Relaxed surfaces of BeLiP (P4/nmm)

Miller indices refer to the conventional cell with roughly a = 3.6 Å, c = 6.0 Å. A slab's termination, or an adsorbate's site, needn't be the most stable one. Unless it was free, the lattice is the bulk crystal's, which may come from another functional.

A (001) slab (6 Be, 6 Li and 6 P atoms), relaxed in r2SCAN:
18
Lattice="3.6085 0 0 0 3.6085 0 0 0 30.3099" pbc="T T F"
Li 2.706 2.706 7.154
P 0.902 0.902 7.832
Be 2.706 0.902 9.156
Be 0.902 2.706 9.156
P 2.706 2.706 10.453
Li 0.902 0.902 11.266
Li 2.706 2.706 13.032
P 0.902 0.902 13.855
Be 2.706 0.902 15.155
Be 0.902 2.706 15.155
P 2.706 2.706 16.455
Li 0.902 0.902 17.278
Li 2.706 2.706 19.044
P 0.902 0.902 19.857
Be 2.706 0.902 21.154
Be 0.902 2.706 21.154
P 2.706 2.706 22.478
Li 0.902 0.902 23.156
